Relaxed structures: Fm-3m SrSe(100) on P3221 SiO2(01-11)

5 cells of SrSe(100) on 3 of SiO2(01-11), with [031] along [10-1-1]; the film is strained by +4.6% and −2.1% in the plane and −0.2% along its normal. The learned potential PET-MAD placed the film on the substrate, for up to three pairs of terminations. DFT then relaxed up to 6 Å on each side of the interface, with the rest of the substrate held and the rest of the film rigid, and the same atoms of each slab alone.

The interface (108 O, 30 Se, 54 Si and 30 Sr atoms), relaxed in r2SCAN+rVV10:
222
Lattice="7.311 6.8404 0 -7.311 6.8404 0 0 0 50.4" pbc="T T F"
O -1.329 5.478 6.946
O 3.545 5.478 6.946
O 1.108 12.318 6.946
O -3.066 3.472 7.745
O 1.808 3.472 7.745
O -0.629 10.313 7.745
Si -2.143 4.816 8.06
Si 2.731 4.816 8.06
Si 0.294 11.656 8.06
O -0.113 1.616 8.21
O -2.55 8.456 8.21
O 2.324 8.456 8.21
Si 1.31 2.265 8.63
Si -1.127 9.106 8.63
Si 3.747 9.106 8.63
O -3.228 5.864 8.849
O 1.646 5.864 8.849
O -5.008 7.83 8.759
O -0.134 7.83 8.759
O 4.74 7.83 8.759
O -0.791 12.705 8.849
Si -3.504 7.403 8.916
Si 1.37 7.403 8.916
Si 6.244 7.403 8.916
O -1.294 4.306 9.418
O 3.58 4.306 9.418
O 1.143 11.146 9.418
O 1.1 2.708 10.191
O -1.337 9.549 10.191
O 3.537 9.549 10.191
O -0.722 0.84 10.861
Si -1.28 4.703 10.949
Si 3.594 4.703 10.949
O -3.159 7.68 10.861
O 1.715 7.68 10.861
Si 1.157 11.543 10.949
O -5.162 5.973 11.233
O -0.288 5.973 11.233
O 4.586 5.973 11.233
Si 0.173 2.236 11.383
Si -2.264 9.077 11.383
Si 2.61 9.077 11.383
O -2.695 5.136 11.584
O 2.179 5.136 11.584
O -0.258 11.976 11.584
O -0.857 3.386 11.812
Si -3.714 6.329 11.803
Si 1.16 6.329 11.803
Si 6.034 6.329 11.803
O -3.294 10.226 11.812
O 1.58 10.226 11.812
O 1.107 1.922 12.639
O -1.33 8.762 12.639
O 3.544 8.762 12.639
O -3.767 6.646 13.379
O 1.107 6.646 13.379
O 5.981 6.646 13.379
Si 1.132 2.183 14.234
Si -1.305 9.024 14.234
Si 3.569 9.024 14.234
O -0.762 5.115 14.383
O 4.112 5.115 14.383
O 1.675 11.955 14.383
O -2.782 3.445 14.555
O 2.092 3.444 14.555
O -0.345 10.285 14.555
Si -4.701 6.402 14.67
Si 0.173 6.402 14.67
Si 5.047 6.402 14.67
O -0.345 2.519 14.785
O -2.782 9.36 14.785
O 2.092 9.36 14.785
O -5.636 7.689 14.957
O -0.762 7.689 14.957
O 4.112 7.689 14.957
Si -1.305 3.78 15.105
Si 3.569 3.78 15.105
Si 1.132 10.621 15.105
O -3.767 6.158 15.96
O 1.107 6.158 15.96
O 5.981 6.158 15.96
O -1.33 4.042 16.701
O 3.544 4.042 16.701
O 1.107 10.882 16.701
Si -3.742 6.419 17.556
Si 1.132 6.419 17.556
Si 6.006 6.419 17.556
O 1.675 2.51 17.704
O -0.762 9.351 17.704
O 4.112 9.351 17.704
O -0.345 0.84 17.876
O -2.782 7.68 17.876
O 2.092 7.68 17.876
Si -2.264 3.797 17.991
Si 2.61 3.797 17.991
Si 0.173 10.638 17.991
O -5.219 6.755 18.106
O -0.345 6.755 18.106
O 4.529 6.755 18.106
O -3.199 5.085 18.279
O 1.675 5.085 18.279
O -0.762 11.925 18.279
Si 1.132 1.176 18.427
Si -1.305 8.016 18.427
Si 3.569 8.016 18.427
O -1.33 3.553 19.282
O 3.544 3.553 19.282
O 1.107 10.393 19.282
O 1.107 1.437 20.022
O -1.33 8.277 20.022
O 3.544 8.277 20.022
Si -1.322 3.815 20.865
Si 3.579 3.847 20.871
O 6.616 6.792 20.928
Si 1.137 10.688 20.875
O -0.371 5.088 21.127
O 4.544 5.122 21.111
O -3.185 6.766 21.067
O 1.601 6.761 21.08
O -5.22 5.108 21.225
Si 0.202 1.239 21.328
Si 2.573 8.032 21.304
Si -2.253 8.058 21.33
O -2.811 4.134 21.373
O 2.107 4.186 21.436
O -0.346 11.031 21.415
O -0.76 2.507 21.622
O -3.173 9.36 21.604
O 1.688 9.353 21.597
Si -1.293 12.327 21.653
Si -3.725 5.41 21.763
Si 1.075 5.392 21.768
O 1.171 1.107 22.621
O 3.431 7.719 22.635
O -1.326 7.836 22.646
O 5.973 5.927 23.191
O 0.885 5.495 23.357
O -3.646 5.602 23.35
O 4.301 4.19 24.17
Si 3.673 7.966 24.198
Si -5.96 8.079 24.221
Si -1.063 8.11 24.206
O 4.728 9.188 24.298
O 0.017 9.304 24.393
Si 5.283 5.454 24.572
O 2.375 2.43 24.688
Si -4.362 5.507 24.804
O -5.482 6.686 24.816
O 2.079 10.948 24.824
O -0.056 1.629 24.921
Si 0.257 5.357 24.855
O -0.827 4.122 24.965
O 4.199 6.649 24.967
O -0.583 6.792 25.025
O -2.436 8.582 24.987
O 2.33 8.336 25.056
Si -3.492 9.853 25.141
Si -1.303 2.61 25.234
Si 1.322 9.628 25.296
O -0.966 12 25.667
O 1.418 5.111 25.895
O -3.321 5.598 25.982
Sr 2.364 6.714 27.272
Sr -2.284 7.571 27.312
Se -3.329 10.534 27.343
Se -1.898 1.853 27.355
Se 0.912 9.558 27.525
Sr 1.015 3.05 27.647
Sr -0.437 12.488 27.779
Sr -3.533 4.37 27.977
Se -5.171 7.054 28.154
Se -0.582 5.465 28.254
Se 2.526 6.927 30.762
Se -0.618 12.354 30.931
Se 0.943 2.852 30.996
Se -3.542 4.132 31.044
Sr 3.848 4.128 31.005
Sr -4.913 6.96 31.05
Se -1.983 8.307 30.977
Sr 5.364 8.335 31.004
Sr 0.892 9.593 30.974
Sr -0.5 5.592 31.082
Sr 0.929 2.811 34.097
Sr -3.458 4.179 34.097
Se 3.853 4.179 34.097
Se -0.534 5.547 34.097
Se -4.92 6.915 34.097
Sr 2.391 6.915 34.097
Sr -1.996 8.283 34.097
Se 5.315 8.283 34.097
Se 0.929 9.651 34.097
Sr -0.534 12.387 34.097
Se 0.929 2.811 37.218
Se -3.458 4.179 37.218
Sr 3.853 4.179 37.218
Sr -0.534 5.547 37.218
Sr -4.92 6.915 37.218
Se 2.391 6.915 37.218
Se -1.996 8.283 37.218
Sr 5.315 8.283 37.218
Sr 0.929 9.651 37.218
Se -0.534 12.387 37.218
Sr 0.936 2.816 40.343
Sr -3.451 4.184 40.343
Se 3.851 4.181 40.317
Se -0.536 5.549 40.317
Se -4.923 6.917 40.317
Sr 2.398 6.921 40.343
Sr -1.988 8.289 40.343
Se 5.313 8.285 40.317
Se 0.926 9.653 40.317
Sr -0.526 12.393 40.343
Se 0.929 2.815 43.449
Se -3.458 4.183 43.449
Sr 3.854 4.182 43.367
Sr -0.532 5.551 43.367
Sr -4.919 6.919 43.367
Se 2.391 6.919 43.449
Se -1.996 8.287 43.449
Sr 5.317 8.287 43.367
Sr 0.93 9.655 43.367
Se -0.533 12.392 43.449

The strained slab of Fm-3m SrSe(100) alone (30 Se and 30 Sr atoms), relaxed in r2SCAN+rVV10:
60
Lattice="7.311 6.8404 0 -7.311 6.8404 0 0 0 28.8" pbc="T T F"
Se 3.866 4.175 6.609
Se -0.52 5.543 6.609
Se -4.907 6.911 6.609
Se 5.329 8.279 6.609
Se 0.942 9.647 6.609
Sr 0.943 2.806 6.691
Sr -3.444 4.174 6.691
Sr 2.405 6.91 6.691
Sr -1.982 8.278 6.691
Sr -0.52 12.382 6.691
Se 0.94 2.806 9.741
Se -3.447 4.174 9.741
Sr 3.866 4.172 9.714
Sr -0.521 5.54 9.714
Sr -4.907 6.908 9.714
Se 2.402 6.91 9.741
Se -1.984 8.278 9.741
Sr 5.328 8.277 9.714
Sr 0.942 9.645 9.714
Se -0.522 12.382 9.741
Sr 0.941 2.803 12.839
Sr -3.445 4.171 12.839
Se 3.866 4.171 12.839
Se -0.521 5.539 12.839
Se -4.907 6.907 12.839
Sr 2.403 6.907 12.839
Sr -1.983 8.275 12.839
Se 5.328 8.275 12.839
Se 0.941 9.643 12.839
Sr -0.521 12.379 12.839
Se 0.941 2.803 15.96
Se -3.445 4.171 15.96
Sr 3.866 4.171 15.96
Sr -0.521 5.539 15.96
Sr -4.907 6.907 15.96
Se 2.403 6.907 15.96
Se -1.983 8.275 15.96
Sr 5.328 8.275 15.96
Sr 0.941 9.643 15.96
Se -0.521 12.379 15.96
Sr 0.949 2.808 19.084
Sr -3.438 4.176 19.084
Se 3.863 4.173 19.059
Se -0.523 5.541 19.059
Se -4.91 6.909 19.059
Sr 2.411 6.912 19.084
Sr -1.976 8.28 19.084
Se 5.325 8.277 19.059
Se 0.939 9.645 19.059
Sr -0.514 12.385 19.084
Sr 3.867 4.174 22.108
Sr -0.52 5.542 22.108
Sr -4.906 6.91 22.108
Sr 5.329 8.279 22.108
Sr 0.943 9.647 22.108
Se 0.941 2.807 22.191
Se -3.445 4.175 22.191
Se 2.404 6.911 22.191
Se -1.983 8.279 22.191
Se -0.521 12.384 22.191
